Relaxed structures from a DFT study of these cases:
- the reaction [C3H8Si]H* + RuO4 → [C3H8Si]ORuO2(OH)* at a full inhibitor layer of (dimethylamino)trimethylsilane (bound by SiMe3(NMe2) + H* → SiC3H9* + C2H7N; 0.7 per nm²) on methylated amorphous SiO2 (a model of SiOCH), with 2.8 Si-CH3 and 1.4 OH per nm²
- the reaction C-H* + RuO4 → C-(RuO4·H)* at a full inhibitor layer of (dimethylamino)trimethylsilane (bound by SiMe3(NMe2) + H* → SiC3H9* + C2H7N; 0.7 per nm²) on methylated amorphous SiO2 (a model of SiOCH), with 2.8 Si-CH3 and 1.4 OH per nm²
- RuO4 adsorbed on a full inhibitor layer of (dimethylamino)trimethylsilane (bound by SiMe3(NMe2) + H* → SiC3H9* + C2H7N; 0.7 per nm²) on methylated amorphous SiO2 (a model of SiOCH), with 2.8 Si-CH3 and 1.4 OH per nm²

They can include metastable forms and reference structures, such as a clean host or a free molecule. Learned potentials proposed many of the starting structures, and made any amorphous part.

A slab (C7H28O60RuSi30), relaxed in r2SCAN+rVV10 with the first 34 atoms held:
126
Lattice="12.0481 0 0 -0.1842 12.0409 0 0 0 27.5" pbc="T T F"
H 6.495 8.504 6
H 1.397 2.37 6.221
H 5.891 4.253 6.189
H 11.44 11.547 6.235
O 0.269 11.591 6.618
O 0.771 2.226 6.933
O 8.161 3.645 7.092
H 10.633 4.226 7.212
Si 6.606 3.958 7.436
Si 6.571 8.685 7.449
Si 0.771 0.764 7.654
O 7.192 10.182 7.743
H 2.94 4.14 7.884
Si 9.444 3.98 8.027
O 5.941 2.668 8.148
O 7.549 7.546 8.092
O 5.076 8.57 8.086
O 2.237 0.405 8.21
O 6.488 5.182 8.481
O 9.145 0.083 8.704
O 11.695 0.874 8.784
O 9.067 5.368 8.81
O 3.884 10.753 8.875
O 9.703 2.679 8.951
Si 7.654 6.183 8.968
Si 7.948 10.878 9
Si 3.326 0.06 9.347
Si 10.2 1.178 9.301
Si 4.285 9.267 9.312
O 8.806 9.659 9.647
O 2.968 8.441 9.835
O 6.863 11.426 10.101
O 5.329 9.28 10.562
O 2.308 11.819 10.685
Si 3.02 4.308 9.328
O 3.035 5.902 9.467
O 4.475 1.162 9.661
Si 5.367 2.513 9.672
O 4.379 3.741 9.992
O 1.792 3.631 10.144
O 7.302 6.462 10.517
Si 2.854 7.025 10.583
O 6.53 2.629 10.819
O 10.33 1.093 10.902
Si 9.198 9.478 11.212
O 1.413 6.776 11.291
O 11.712 3.291 11.527
O 10.681 10.014 11.472
O 4.128 7.044 11.599
Si 1.282 3.33 11.651
O 9.013 7.966 11.72
Si 7.096 11.473 11.715
Si 10.465 2.346 11.918
O 9.039 3.165 11.856
Si 4.966 8.413 11.924
Si 7.583 2.416 12.038
Si 7.668 7.092 11.953
Si 1.99 0.298 12.122
O 7.943 0.851 12.057
O 8.175 10.352 12.097
O 1.933 1.93 12.173
O 0.306 11.825 12.316
O 6.405 7.97 12.519
O 1.691 4.566 12.657
O 5.868 11.285 12.748
Si 1.166 6.12 12.762
Si 11.434 10.596 12.775
O 3.981 9.276 12.87
O 7.995 5.968 13.041
O 0.282 9.351 13.278
O 2.721 11.643 13.268
O 10.77 1.826 13.401
O 11.708 6.124 13.369
O 7.114 2.76 13.554
O 1.94 7.177 13.74
O 4.159 2.615 13.786
H 9.223 3.901 13.752
O 10.403 11.232 13.869
Si 3.349 10.305 13.957
Si 1.142 8.483 14.344
Si 5.966 11.26 14.414
Si 10.358 0.699 14.485
O 9.184 4.298 14.632
Si 8.505 5.786 14.579
H 7.049 9.114 14.672
O 8.809 0.991 14.839
H 8.265 10.382 14.761
O 6.26 0.735 14.947
Si 7.424 1.86 14.917
Si 11.304 6.491 14.944
O 2.265 9.512 14.878
O 4.518 10.76 14.949
O 9.714 6.827 14.953
O 1.733 2.439 15.083
C 7.251 10.116 15.052
Ru 3.335 2.942 15.214
H 6.226 5.508 15.444
O 0.067 7.866 15.385
O 3.392 4.596 15.538
C 7.112 6.07 15.742
H 6.851 7.131 15.733
O 11.288 0.881 15.768
H 11.47 4.171 15.753
H 0.873 5.126 16.136
C 11.829 5.145 16.083
H 7.19 10.089 16.143
O 4.064 2.098 16.474
C 7.325 2.773 16.507
H 6.483 3.462 16.542
H 8.238 3.325 16.718
H 7.369 5.804 16.768
H 1.269 10.966 16.823
H 10.35 10.187 16.985
H 1.964 0.587 17.1
H 11.456 5.329 17.094
Si 11.557 0.374 17.319
H 7.166 2.028 17.29
C 1.09 11.851 17.438
H 9.152 11.349 17.564
C 10.189 11.02 17.675
H 11.957 2.636 18.226
H 10.239 2.245 18.251
C 11.238 1.838 18.424
H 1.357 11.597 18.467
H 10.309 10.635 18.69
H 11.31 1.572 19.481

A slab (C7H28O60RuSi30), relaxed in r2SCAN+rVV10 with the first 34 atoms held:
126
Lattice="12.0481 0 0 -0.1842 12.0409 0 0 0 27.5" pbc="T T F"
H 6.495 8.504 6
H 1.397 2.37 6.221
H 5.891 4.253 6.189
H 11.44 11.547 6.235
O 0.269 11.591 6.618
O 0.771 2.226 6.933
O 8.161 3.645 7.092
H 10.633 4.226 7.212
Si 6.606 3.958 7.436
Si 6.571 8.685 7.449
Si 0.771 0.764 7.654
O 7.192 10.182 7.743
H 2.94 4.14 7.884
Si 9.444 3.98 8.027
O 5.941 2.668 8.148
O 7.549 7.546 8.092
O 5.076 8.57 8.086
O 2.237 0.405 8.21
O 6.488 5.182 8.481
O 9.145 0.083 8.704
O 11.695 0.874 8.784
O 9.067 5.368 8.81
O 3.884 10.753 8.875
O 9.703 2.679 8.951
Si 7.654 6.183 8.968
Si 7.948 10.878 9
Si 3.326 0.06 9.347
Si 10.2 1.178 9.301
Si 4.285 9.267 9.312
O 8.806 9.659 9.647
O 2.968 8.441 9.835
O 6.863 11.426 10.101
O 5.329 9.28 10.562
O 2.308 11.819 10.685
Si 3.014 4.302 9.333
O 3.012 5.896 9.478
O 4.474 1.164 9.663
Si 5.368 2.515 9.672
O 4.382 3.745 9.989
O 1.798 3.612 10.157
O 7.3 6.471 10.513
Si 2.853 7.028 10.589
O 6.537 2.635 10.815
O 10.324 1.081 10.903
Si 9.2 9.478 11.211
O 1.417 6.805 11.312
O 11.728 3.253 11.55
O 10.68 10.028 11.457
O 4.135 7.038 11.595
Si 1.298 3.322 11.672
O 9.015 7.966 11.725
Si 7.092 11.464 11.716
Si 10.474 2.317 11.937
O 9.049 3.146 11.88
Si 4.967 8.41 11.923
Si 7.581 2.41 12.041
Si 7.666 7.093 11.952
Si 2.001 0.307 12.124
O 7.93 0.845 12.054
O 8.179 10.351 12.098
O 1.978 1.939 12.211
O 0.304 11.859 12.306
O 6.407 7.973 12.521
O 1.677 4.578 12.658
O 5.866 11.263 12.749
Si 1.153 6.125 12.766
Si 11.446 10.613 12.75
O 3.961 9.269 12.851
O 7.977 5.947 13.022
O 0.331 9.374 13.205
O 11.685 6.146 13.346
O 2.72 11.629 13.261
O 10.776 1.795 13.422
O 7.087 2.75 13.549
H 9.254 3.873 13.684
O 1.915 7.165 13.783
Si 3.346 10.292 13.949
O 10.425 11.214 13.872
Si 1.117 8.508 14.323
Si 5.958 11.242 14.417
Si 10.336 0.668 14.503
Si 8.516 5.734 14.545
O 9.239 4.269 14.567
H 6.996 9.087 14.746
H 8.251 10.324 14.723
O 8.777 0.957 14.799
O 6.228 0.722 14.939
Si 7.402 1.837 14.906
Si 11.273 6.534 14.913
O 9.678 6.82 14.926
O 2.25 9.516 14.874
O 4.512 10.733 14.948
C 7.243 10.101 15.064
H 2.239 1.167 15.222
O 4.51 7.645 15.348
O -0.018 7.941 15.322
H 1.465 2.738 15.443
H 6.296 5.314 15.439
O 3.45 5.119 15.733
C 7.142 5.936 15.737
H 6.827 6.981 15.728
O 11.174 0.825 15.844
H 11.384 4.262 15.826
C 1.796 1.836 15.964
H 0.869 5.125 16.044
C 11.828 5.224 16.078
H 7.224 10.13 16.157
Ru 3.75 6.618 16.443
C 7.321 2.726 16.507
H 2.596 2.127 16.65
H 6.398 3.295 16.613
H 8.172 3.381 16.674
H 1.081 10.737 16.697
H 7.426 5.68 16.757
Si 0.399 1.014 16.88
O 2.295 7.302 16.94
H 11.555 5.486 17.102
H 7.32 1.955 17.282
C 0.713 11.376 17.502
O 4.738 6.409 17.789
H 11.505 3.044 17.95
H -0.128 10.868 17.979
H 1.515 11.46 18.241
C 11.839 2.064 18.292
H 10.999 1.579 18.796
H 0.578 2.219 19.034

A slab (C7H28O60RuSi30), relaxed in r2SCAN+rVV10 with the first 34 atoms held:
126
Lattice="12.0481 0 0 -0.1842 12.0409 0 0 0 27.5" pbc="T T F"
H 6.495 8.504 6
H 1.397 2.37 6.221
H 5.891 4.253 6.189
H 11.44 11.547 6.235
O 0.269 11.591 6.618
O 0.771 2.226 6.933
O 8.161 3.645 7.092
H 10.633 4.226 7.212
Si 6.606 3.958 7.436
Si 6.571 8.685 7.449
Si 0.771 0.764 7.654
O 7.192 10.182 7.743
H 2.94 4.14 7.884
Si 9.444 3.98 8.027
O 5.941 2.668 8.148
O 7.549 7.546 8.092
O 5.076 8.57 8.086
O 2.237 0.405 8.21
O 6.488 5.182 8.481
O 9.145 0.083 8.704
O 11.695 0.874 8.784
O 9.067 5.368 8.81
O 3.884 10.753 8.875
O 9.703 2.679 8.951
Si 7.654 6.183 8.968
Si 7.948 10.878 9
Si 3.326 0.06 9.347
Si 10.2 1.178 9.301
Si 4.285 9.267 9.312
O 8.806 9.659 9.647
O 2.968 8.441 9.835
O 6.863 11.426 10.101
O 5.329 9.28 10.562
O 2.308 11.819 10.685
Si 3.018 4.307 9.328
O 3.034 5.901 9.467
O 4.475 1.162 9.661
Si 5.367 2.514 9.672
O 4.378 3.74 9.992
O 1.789 3.63 10.142
O 7.302 6.463 10.517
Si 2.854 7.025 10.583
O 6.531 2.63 10.82
O 10.332 1.093 10.902
Si 9.199 9.479 11.212
O 1.414 6.776 11.293
O 11.715 3.287 11.536
O 10.682 10.014 11.472
O 4.13 7.044 11.597
Si 1.285 3.328 11.652
O 9.013 7.966 11.72
Si 7.097 11.473 11.715
Si 10.466 2.342 11.922
O 9.041 3.165 11.858
Si 4.966 8.412 11.923
Si 7.585 2.416 12.038
Si 7.667 7.093 11.953
Si 1.992 0.298 12.123
O 7.944 0.852 12.055
O 8.176 10.353 12.096
O 1.939 1.93 12.172
O 0.308 11.825 12.319
O 6.406 7.972 12.519
O 1.699 4.566 12.655
O 5.868 11.287 12.749
Si 1.171 6.119 12.764
Si 11.435 10.595 12.775
O 3.98 9.274 12.869
O 7.992 5.969 13.041
O 0.284 9.35 13.277
O 2.724 11.643 13.267
O 10.765 1.82 13.406
O 11.715 6.119 13.373
O 7.117 2.759 13.554
H 9.22 3.903 13.745
O 1.944 7.178 13.741
O 4.165 2.683 13.791
O 10.404 11.227 13.869
Si 3.351 10.305 13.956
Si 1.144 8.483 14.344
Si 5.964 11.263 14.415
Si 10.353 0.692 14.49
O 9.191 4.3 14.626
Si 8.508 5.786 14.578
H 7.026 9.113 14.688
H 8.261 10.365 14.742
O 8.802 0.982 14.84
O 6.251 0.739 14.948
Si 7.422 1.859 14.919
Si 11.305 6.489 14.945
O 9.716 6.83 14.947
O 2.265 9.514 14.878
O 4.518 10.757 14.949
O 1.723 2.466 15.048
C 7.249 10.117 15.051
Ru 3.31 3.01 15.201
H 6.23 5.513 15.45
O 0.069 7.865 15.383
O 3.319 4.67 15.504
C 7.121 6.067 15.748
O 11.278 0.869 15.777
H 11.472 4.173 15.768
H 6.866 7.128 15.754
C 11.824 5.151 16.095
H 7.202 10.105 16.142
H 0.868 5.138 16.159
O 4.034 2.206 16.491
C 7.33 2.773 16.507
H 6.485 3.459 16.548
H 8.243 3.326 16.712
H 1.507 11.289 16.686
H 7.384 5.786 16.768
H 10.703 9.999 16.811
H 11.441 5.342 17.101
Si 11.58 0.291 17.298
H 1.931 0.89 17.291
H 7.178 2.028 17.292
H 9.344 10.955 17.41
C 1.172 12.013 17.433
C 10.414 10.767 17.533
H 11.582 2.543 18.304
H 9.971 1.826 18.378
H 1.43 11.613 18.417
C 11.037 1.614 18.49
H 10.563 10.353 18.534
H 11.214 1.323 19.528

A slab (C7H28O56Si30), relaxed in r2SCAN+rVV10 with the first 34 atoms held:
121
Lattice="12.0481 0 0 -0.1842 12.0409 0 0 0 27.5" pbc="T T F"
H 6.495 8.504 6
H 1.397 2.37 6.221
H 5.891 4.253 6.189
H 11.44 11.547 6.235
O 0.269 11.591 6.618
O 0.771 2.226 6.933
O 8.161 3.645 7.092
H 10.633 4.226 7.212
Si 6.606 3.958 7.436
Si 6.571 8.685 7.449
Si 0.771 0.764 7.654
O 7.192 10.182 7.743
H 2.94 4.14 7.884
Si 9.444 3.98 8.027
O 5.941 2.668 8.148
O 7.549 7.546 8.092
O 5.076 8.57 8.086
O 2.237 0.405 8.21
O 6.488 5.182 8.481
O 9.145 0.083 8.704
O 11.695 0.874 8.784
O 9.067 5.368 8.81
O 3.884 10.753 8.875
O 9.703 2.679 8.951
Si 7.654 6.183 8.968
Si 7.948 10.878 9
Si 3.326 0.06 9.347
Si 10.2 1.178 9.301
Si 4.285 9.267 9.312
O 8.806 9.659 9.647
O 2.968 8.441 9.835
O 6.863 11.426 10.101
O 5.329 9.28 10.562
O 2.308 11.819 10.685
Si 3.017 4.298 9.331
O 3.012 5.893 9.469
O 4.473 1.164 9.662
Si 5.367 2.514 9.669
O 4.385 3.746 9.99
O 1.804 3.598 10.15
O 7.306 6.462 10.517
Si 2.848 7.024 10.58
O 6.536 2.624 10.81
O 10.324 1.088 10.903
Si 9.202 9.481 11.212
O 1.405 6.792 11.288
O 11.726 3.264 11.536
O 10.68 10.028 11.478
O 4.133 7.032 11.583
Si 1.297 3.316 11.665
O 9.02 7.967 11.719
Si 7.093 11.467 11.715
Si 10.467 2.336 11.925
O 9.039 3.157 11.87
Si 4.969 8.401 11.917
Si 7.579 2.411 12.036
Si 7.675 7.091 11.951
Si 2.004 0.294 12.132
O 7.936 0.846 12.063
O 8.173 10.348 12.097
O 1.963 1.929 12.214
O 0.314 11.83 12.334
O 6.408 7.962 12.517
O 1.683 4.575 12.643
O 5.863 11.271 12.744
Si 1.154 6.122 12.751
Si 11.429 10.607 12.786
O 3.979 9.25 12.867
O 8.007 5.965 13.037
O 0.264 9.355 13.297
O 2.735 11.617 13.26
O 10.765 1.824 13.414
O 11.695 6.129 13.356
O 7.073 2.756 13.539
O 1.927 7.17 13.74
H 9.21 3.886 13.756
O 10.392 11.243 13.877
Si 3.353 10.28 13.955
Si 1.133 8.478 14.348
Si 5.962 11.247 14.409
Si 10.329 0.706 14.497
O 9.16 4.279 14.638
Si 8.5 5.775 14.579
H 7.081 9.119 14.659
O 8.78 1.013 14.839
H 8.275 10.405 14.76
O 6.229 0.725 14.937
Si 7.381 1.862 14.908
Si 11.303 6.477 14.938
O 2.266 9.496 14.877
O 4.527 10.717 14.95
O 9.713 6.806 14.966
C 7.265 10.122 15.046
H 6.226 5.478 15.431
O 0.064 7.849 15.39
H 11.453 4.154 15.731
C 7.096 6.066 15.725
H 6.814 7.121 15.685
O 11.241 0.881 15.797
H 0.886 5.069 16.07
C 11.843 5.118 16.054
H 7.198 10.089 16.136
C 7.231 2.776 16.493
H 6.338 3.401 16.508
H 8.1 3.39 16.713
H 7.347 5.83 16.759
H 1.46 11.532 16.939
H 0.246 10.251 16.959
H 11.509 5.302 17.078
H 7.115 2.027 17.28
Si 11.432 0.41 17.373
H 9.385 10.826 17.389
C 0.555 11.182 17.441
H 9.001 0.389 17.862
H 0.726 2.406 17.932
C 9.64 11.719 17.966
C 11.873 1.938 18.336
H 11.068 2.675 18.289
H 0.82 10.944 18.474
H 9.7 11.427 19.017
H 0.009 1.706 19.387

A slab (C7H28O56Si30), relaxed in r2SCAN+rVV10 with the first 34 atoms held:
121
Lattice="12.0481 0 0 -0.1842 12.0409 0 0 0 27.5" pbc="T T F"
H 6.495 8.504 6
H 1.397 2.37 6.221
H 5.891 4.253 6.189
H 11.44 11.547 6.235
O 0.269 11.591 6.618
O 0.771 2.226 6.933
O 8.161 3.645 7.092
H 10.633 4.226 7.212
Si 6.606 3.958 7.436
Si 6.571 8.685 7.449
Si 0.771 0.764 7.654
O 7.192 10.182 7.743
H 2.94 4.14 7.884
Si 9.444 3.98 8.027
O 5.941 2.668 8.148
O 7.549 7.546 8.092
O 5.076 8.57 8.086
O 2.237 0.405 8.21
O 6.488 5.182 8.481
O 9.145 0.083 8.704
O 11.695 0.874 8.784
O 9.067 5.368 8.81
O 3.884 10.753 8.875
O 9.703 2.679 8.951
Si 7.654 6.183 8.968
Si 7.948 10.878 9
Si 3.326 0.06 9.347
Si 10.2 1.178 9.301
Si 4.285 9.267 9.312
O 8.806 9.659 9.647
O 2.968 8.441 9.835
O 6.863 11.426 10.101
O 5.329 9.28 10.562
O 2.308 11.819 10.685
Si 3.016 4.299 9.331
O 3.015 5.894 9.467
O 4.473 1.164 9.663
Si 5.368 2.515 9.67
O 4.384 3.745 9.99
O 1.803 3.605 10.156
O 7.304 6.466 10.514
Si 2.85 7.023 10.58
O 6.539 2.631 10.809
O 10.325 1.086 10.904
Si 9.202 9.483 11.213
O 1.409 6.788 11.29
O 11.729 3.255 11.545
O 10.679 10.033 11.476
O 4.136 7.032 11.582
Si 1.299 3.316 11.67
O 9.02 7.969 11.72
Si 7.091 11.467 11.715
Si 10.471 2.325 11.936
O 9.045 3.151 11.882
Si 7.674 7.093 11.949
Si 4.97 8.4 11.917
Si 7.579 2.412 12.039
Si 2.006 0.297 12.13
O 7.932 0.847 12.058
O 8.174 10.35 12.098
O 1.972 1.931 12.215
O 0.315 11.839 12.334
O 6.41 7.966 12.517
O 1.679 4.573 12.654
O 5.863 11.27 12.746
Si 1.154 6.122 12.754
Si 11.434 10.609 12.781
O 3.978 9.248 12.867
O 7.998 5.959 13.027
O 0.284 9.359 13.271
O 2.737 11.616 13.257
O 10.775 1.81 13.424
O 11.692 6.134 13.355
O 7.07 2.758 13.54
H 9.214 3.89 13.737
O 1.927 7.169 13.745
O 10.407 11.235 13.884
Si 3.357 10.279 13.953
Si 1.133 8.482 14.338
Si 5.962 11.249 14.413
Si 10.324 0.693 14.51
O 9.18 4.287 14.619
Si 8.497 5.772 14.568
H 7.075 9.12 14.669
O 8.769 0.998 14.811
H 8.275 10.401 14.758
O 6.219 0.729 14.937
Si 7.381 1.858 14.906
Si 11.288 6.502 14.929
O 9.696 6.822 14.946
O 2.265 9.499 14.876
O 4.526 10.717 14.95
C 7.265 10.124 15.05
H 2.283 1.094 15.288
H 1.466 2.654 15.39
H 6.241 5.416 15.44
O 0.05 7.872 15.373
C 7.092 6.04 15.718
H 6.775 7.083 15.659
H 11.403 4.199 15.769
O 11.158 0.85 15.853
C 1.802 1.794 15.975
H 0.855 5.094 16.095
C 11.813 5.161 16.072
H 7.206 10.095 16.141
C 7.261 2.759 16.498
H 6.327 3.317 16.574
H 2.571 2.144 16.669
H 8.097 3.43 16.674
H 0.983 10.697 16.674
H 7.356 5.831 16.755
Si 0.389 0.998 16.889
H 11.477 5.379 17.088
H 7.253 1.998 17.283
C 0.663 11.343 17.493
H 11.566 3.046 17.985
H 11.869 10.862 17.995
H 1.491 11.396 18.205
C 11.859 2.048 18.313
H 10.997 1.588 18.803
H 0.599 2.159 19.06

A slab (C7H28O60RuSi30), relaxed in r2SCAN+rVV10 with the first 34 atoms held:
126
Lattice="12.0481 0 0 -0.1842 12.0409 0 0 0 27.5" pbc="T T F"
H 6.495 8.504 6
H 1.397 2.37 6.221
H 5.891 4.253 6.189
H 11.44 11.547 6.235
O 0.269 11.591 6.618
O 0.771 2.226 6.933
O 8.161 3.645 7.092
H 10.633 4.226 7.212
Si 6.606 3.958 7.436
Si 6.571 8.685 7.449
Si 0.771 0.764 7.654
O 7.192 10.182 7.743
H 2.94 4.14 7.884
Si 9.444 3.98 8.027
O 5.941 2.668 8.148
O 7.549 7.546 8.092
O 5.076 8.57 8.086
O 2.237 0.405 8.21
O 6.488 5.182 8.481
O 9.145 0.083 8.704
O 11.695 0.874 8.784
O 9.067 5.368 8.81
O 3.884 10.753 8.875
O 9.703 2.679 8.951
Si 7.654 6.183 8.968
Si 7.948 10.878 9
Si 3.326 0.06 9.347
Si 10.2 1.178 9.301
Si 4.285 9.267 9.312
O 8.806 9.659 9.647
O 2.968 8.441 9.835
O 6.863 11.426 10.101
O 5.329 9.28 10.562
O 2.308 11.819 10.685
Si 3.014 4.297 9.329
O 3.015 5.892 9.465
O 4.474 1.163 9.663
Si 5.367 2.515 9.67
O 4.381 3.743 9.99
O 1.798 3.593 10.141
O 7.31 6.465 10.517
Si 2.849 7.022 10.577
O 6.539 2.638 10.806
O 10.325 1.087 10.905
Si 9.203 9.487 11.213
O 1.405 6.786 11.279
O 10.681 10.038 11.474
O 11.73 3.255 11.551
O 4.135 7.032 11.581
Si 1.302 3.315 11.661
O 9.021 7.974 11.725
Si 7.09 11.47 11.715
Si 10.47 2.327 11.937
O 9.046 3.155 11.879
Si 4.969 8.4 11.918
Si 7.578 2.421 12.037
Si 7.677 7.094 11.951
Si 2.01 0.298 12.131
O 7.923 0.854 12.059
O 8.177 10.357 12.096
O 1.973 1.931 12.211
O 0.32 11.837 12.347
O 6.409 7.962 12.518
O 1.693 4.579 12.626
Si 1.167 6.123 12.749
O 5.862 11.264 12.745
Si 11.426 10.615 12.785
O 3.979 9.247 12.87
O 8.011 5.962 13.031
O 11.69 6.143 13.33
O 0.251 9.357 13.297
O 2.75 11.621 13.252
O 10.763 1.815 13.43
O 7.072 2.779 13.536
O 1.938 7.205 13.704
H 9.225 3.871 13.765
O 10.389 11.243 13.878
Si 3.36 10.283 13.954
Si 1.14 8.489 14.338
Si 5.958 11.258 14.412
Si 10.296 0.695 14.508
O 9.21 4.295 14.634
Si 8.488 5.763 14.574
H 7.039 9.128 14.742
H 8.269 10.384 14.718
O 8.741 1.003 14.8
O 6.194 0.745 14.917
Si 7.356 1.871 14.902
Si 11.277 6.514 14.886
O 2.253 9.522 14.873
O 9.693 6.812 14.973
O 4.528 10.715 14.953
C 7.267 10.146 15.061
H 2.187 0.917 15.311
H 6.235 5.391 15.44
O 0.067 7.842 15.373
H 1.54 2.542 15.493
O 1.246 5.098 15.528
H 6.752 7.065 15.65
C 7.078 6.025 15.715
H 11.456 4.161 15.821
O 11.111 0.846 15.864
C 1.792 1.629 16.04
C 11.93 5.132 15.987
O 3.99 4.228 16.078
H 7.247 10.174 16.153
C 7.238 2.767 16.496
H 6.312 3.338 16.559
Ru 2.804 5.317 16.558
H 2.609 1.865 16.726
H 8.085 3.42 16.686
O 3.001 6.973 16.727
H 7.338 5.823 16.755
H 0.82 10.586 16.765
Si 0.322 0.918 16.927
H 11.837 5.42 17.041
H 7.206 2.002 17.276
C 0.486 11.251 17.563
H 1.15 4.138 17.812
H 11.397 2.966 17.959
H 11.646 10.811 18.021
O 1.982 4.567 18.067
C 11.797 2.016 18.326
H 1.277 11.27 18.317
H 10.988 1.533 18.879
H 0.553 2.225 19.036

A slab (C7H28O56Si30), relaxed in r2SCAN+rVV10 with the first 34 atoms held:
121
Lattice="12.0481 0 0 -0.1842 12.0409 0 0 0 27.5" pbc="T T F"
H 6.495 8.504 6
H 1.397 2.37 6.221
H 5.891 4.253 6.189
H 11.44 11.547 6.235
O 0.269 11.591 6.618
O 0.771 2.226 6.933
O 8.161 3.645 7.092
H 10.633 4.226 7.212
Si 6.606 3.958 7.436
Si 6.571 8.685 7.449
Si 0.771 0.764 7.654
O 7.192 10.182 7.743
H 2.94 4.14 7.884
Si 9.444 3.98 8.027
O 5.941 2.668 8.148
O 7.549 7.546 8.092
O 5.076 8.57 8.086
O 2.237 0.405 8.21
O 6.488 5.182 8.481
O 9.145 0.083 8.704
O 11.695 0.874 8.784
O 9.067 5.368 8.81
O 3.884 10.753 8.875
O 9.703 2.679 8.951
Si 7.654 6.183 8.968
Si 7.948 10.878 9
Si 3.326 0.06 9.347
Si 10.2 1.178 9.301
Si 4.285 9.267 9.312
O 8.806 9.659 9.647
O 2.968 8.441 9.835
O 6.863 11.426 10.101
O 5.329 9.28 10.562
O 2.308 11.819 10.685
Si 3.018 4.298 9.33
O 3.015 5.893 9.466
O 4.472 1.164 9.661
Si 5.367 2.513 9.669
O 4.386 3.746 9.99
O 1.805 3.597 10.148
O 7.306 6.462 10.517
Si 2.849 7.023 10.578
O 6.536 2.621 10.808
O 10.325 1.09 10.904
Si 9.201 9.482 11.213
O 1.404 6.789 11.282
O 11.727 3.268 11.531
O 10.678 10.031 11.486
O 4.133 7.032 11.582
Si 1.298 3.315 11.663
O 9.02 7.967 11.718
Si 7.092 11.467 11.715
Si 10.466 2.342 11.92
O 9.036 3.16 11.863
Si 4.968 8.4 11.917
Si 7.579 2.411 12.035
Si 7.676 7.091 11.951
Si 2.004 0.293 12.133
O 7.937 0.845 12.066
O 8.172 10.348 12.097
O 1.961 1.927 12.213
O 0.316 11.827 12.341
O 6.408 7.962 12.517
O 1.689 4.574 12.64
Si 1.157 6.121 12.747
O 5.862 11.269 12.743
Si 11.422 10.611 12.796
O 3.978 9.248 12.868
O 8.008 5.966 13.037
O 0.245 9.356 13.319
O 2.737 11.616 13.261
O 10.76 1.836 13.411
O 11.699 6.118 13.355
O 7.07 2.758 13.535
O 1.928 7.176 13.73
H 9.205 3.883 13.759
O 10.386 11.258 13.88
Si 3.354 10.278 13.956
Si 1.129 8.473 14.354
Si 5.963 11.247 14.408
Si 10.328 0.723 14.499
O 9.152 4.276 14.64
Si 8.5 5.775 14.579
H 7.096 9.125 14.663
H 8.281 10.419 14.752
O 6.229 0.726 14.933
O 8.78 1.031 14.851
Si 7.374 1.871 14.91
Si 11.308 6.46 14.938
O 2.263 9.496 14.879
O 4.53 10.712 14.949
O 9.719 6.799 14.965
C 7.275 10.131 15.045
H 6.226 5.488 15.434
O 0.075 7.823 15.396
H 11.441 4.131 15.72
C 7.096 6.076 15.724
H 6.817 7.131 15.678
O 11.25 0.906 15.79
H 0.878 5.037 16.073
C 11.835 5.092 16.05
H 7.214 10.1 16.136
C 7.195 2.79 16.487
H 6.281 3.385 16.493
H 8.042 3.433 16.705
H 7.347 5.845 16.76
H 11.059 10.056 16.81
H 0.71 10.526 16.859
H 11.494 5.276 17.072
H 7.105 2.044 17.28
C 11.79 10.668 17.345
Si 11.485 0.42 17.355
H 1.708 1.371 17.463
H 9.08 0.083 17.833
C 0.79 1.493 18.041
H 0.51 2.548 18.007
C 9.887 0.669 18.28
H 9.584 1.719 18.263
H 11.87 10.271 18.36
H 1.012 1.236 19.079
H 9.98 0.365 19.325
